Mg5Pt3 (I4/mcm)

The starting structure is a guess, made by putting other elements into another crystal's structure, and relaxing or resizing it with learned potentials.

Our DFT code relaxed the cell in r2SCAN, with our DFT code's soft PAW datasets, plane waves to 500 eV, Gaussian smearing of 0.1 eV. That geometry also served for the hybrid HISS (our DFT code). A copy was also relaxed with PBEsol (our DFT code) and the machine-learned potential PET-OMat-S.

Computing times, on virtual CPUs of a shared AMD EPYC server
Method | k-points | One run
r2SCAN (our DFT code) | 6×6×6 | 1.6 min on 1 CPU
r2SCAN (VASP) | 6×6×6 | not given
PBEsol (our DFT code) | 6×6×6 | 72 s on 1 CPU
r2SCAN+SOC (our DFT code) | 6×6×6 | 1.8 min on 4 CPUs
HSE06 (our DFT code) | 6×6×6 | 83 s on 16 CPUs
HISS (our DFT code) | 6×6×6 | 2 min on 16 CPUs
PET-OMat-S | n/a | under 1 s on 1 CPU
One run is the wall time to compute the 16-atom cell from scratch, at fixed geometry with those k-points, plus any analysis of its bands, orbitals and charges, which differs between methods.

HISS tends to make a metal's bands too wide and its moments too large, so a GGA is often nearer to measurement. HISS is a doubly range-separated hybrid on PBE, with exact exchange only at middle range. The density of states is a broadened average over interpolated bands, and can be 20% or more from the value at the Fermi level itself.

Tetragonal, I4/mcm (No. 140), with a = 10.241 Å, c = 5.307 Å
Mg 4b (0, 1/2, 1/4), 16k (0.0786, 0.2176, 0)
Pt 4a (0, 0, 1/4), 8h (0.3387, 0.1613, 0)

Property | r2SCAN | PBEsol | PET-OMat-S | HISS
Formation energy (eV/atom) | −0.740 | −0.658 | −0.722 | n/a
Volume per atom (Å³) | 17.39 | 17.28 | 17.80 | n/a
Bulk modulus (GPa) | n/a | n/a | 85 | n/a
Density of states within 0.4 eV of E_F (states/eV per atom) | 0.35 | 0.37 | n/a | 0.30
Highest phonon at Γ (cm⁻¹) | n/a | 442 | 430 | n/a

It has no band gap in r2SCAN. It has none in HSE06 or HISS either. The force field EAM disagrees on the highest TO phonon at Γ, giving 618 cm⁻¹.

At 0 K, PBEsol finds it unstable, with imaginary vibration at the zone centre (down to 29i cm⁻¹).